Relaxed structures: Fm-3m VN(100) on Pm-3m YPd3(100)

2 cells of VN(100) on 1 of YPd3(100), with [010] along [010]; the film is strained by −0.4% and −0.4% in the plane and +0.4% along its normal. The learned potential PET-MAD placed the film on the substrate, for up to three pairs of terminations. DFT then relaxed up to 6 Å on each side of the interface, with the rest of the substrate held and the rest of the film rigid, and the same atoms of each slab alone.

The slab of Pm-3m YPd3(100) alone (9 Pd and 3 Y atoms), relaxed in r2SCAN+rVV10:
12
Lattice="4.083 0 0 0 4.083 0 0 0 24" pbc="T T F"
Y 0 0.004 6.914
Pd 2.039 2.042 7.154
Pd 2.04 0.001 9
Pd 4.082 2.042 8.999
Y 4.08 0 11.069
Pd 2.04 2.043 11.063
Pd 2.039 0.001 13.07
Pd 4.081 2.042 13.07
Y 4.081 0 15.126
Pd 2.04 2.042 15.097
Pd 2.04 0.001 17.074
Pd 4.081 2.042 17.074

The strained slab of Fm-3m VN(100) alone (12 N and 12 V atoms), relaxed in r2SCAN+rVV10:
24
Lattice="4.083 0 0 0 4.083 0 0 0 24" pbc="T T F"
N 0.001 1.865 6.757
N 2.031 3.895 6.759
V 2.059 1.835 7.04
V 4.058 3.932 7.04
V 3.998 1.775 8.871
N 1.979 1.909 8.947
N 0.05 3.841 8.947
V 2.115 3.973 8.875
N 4.034 1.823 10.959
N 2.085 3.943 10.96
V 1.965 1.932 11.052
V 0.074 3.841 11.051
N 2.032 1.855 13.017
V 4.073 1.855 13.017
V 2.032 3.897 13.017
N 4.073 3.897 13.017
N 4.079 1.851 15.053
N 2.037 3.893 15.053
V 2.037 1.85 15.17
V 4.078 3.892 15.17
V 4.071 1.856 16.972
V 2.03 3.897 16.972
N 2.034 1.857 17.225
N 4.075 3.898 17.225

The interface (12 N, 9 Pd, 12 V and 3 Y atoms), relaxed in r2SCAN+rVV10:
36
Lattice="4.083 0 0 0 4.083 0 0 0 35.84" pbc="T T F"
Pd 2.039 0.003 6.511
Pd 4.081 2.044 6.511
Y 0.001 0.003 8.455
Pd 2.041 2.045 8.489
Pd 2.041 0 10.522
Pd 0 2.043 10.522
Y 4.08 0.001 12.513
Pd 2.038 2.041 12.534
Pd 4.078 2.042 14.579
Pd 2.038 4.082 14.579
Y 4.082 0.004 16.493
Pd 2.041 2.044 16.715
N 4.07 0.004 18.828
N 1.996 2.021 18.85
V 4.021 2.062 19.131
V 2.05 4.053 19.131
V 3.982 3.994 20.939
V 2.025 2.05 20.984
N 4.053 1.968 21.053
N 1.952 4.076 21.053
N 2.028 2.053 23.062
N 4.008 4.027 23.057
V 1.952 0.047 23.174
V 0.015 1.972 23.171
V 1.977 2.004 25.133
N 4.019 2.004 25.133
N 1.977 4.045 25.133
V 4.019 4.045 25.133
N 1.983 1.999 27.169
N 4.024 4.041 27.169
V 4.024 1.998 27.286
V 1.982 4.04 27.286
V 1.975 2.004 29.089
V 4.017 4.046 29.089
N 4.021 2.005 29.341
N 1.98 4.047 29.341

The slab of Pm-3m YPd3(100) alone (9 Pd and 3 Y atoms), relaxed in r2SCAN+rVV10:
12
Lattice="4.083 0 0 0 4.083 0 0 0 24" pbc="T T F"
Pd 2.039 0.003 6.911
Pd 4.081 2.044 6.911
Y 0.001 0.003 8.854
Pd 2.041 2.045 8.889
Pd 2.041 0 10.921
Pd 0 2.043 10.922
Y 4.082 0.001 12.924
Pd 2.041 2.042 12.929
Pd 2.041 0 14.969
Pd 4.082 2.042 14.969
Pd 2.041 2.042 16.821
Y 0 0.001 16.974
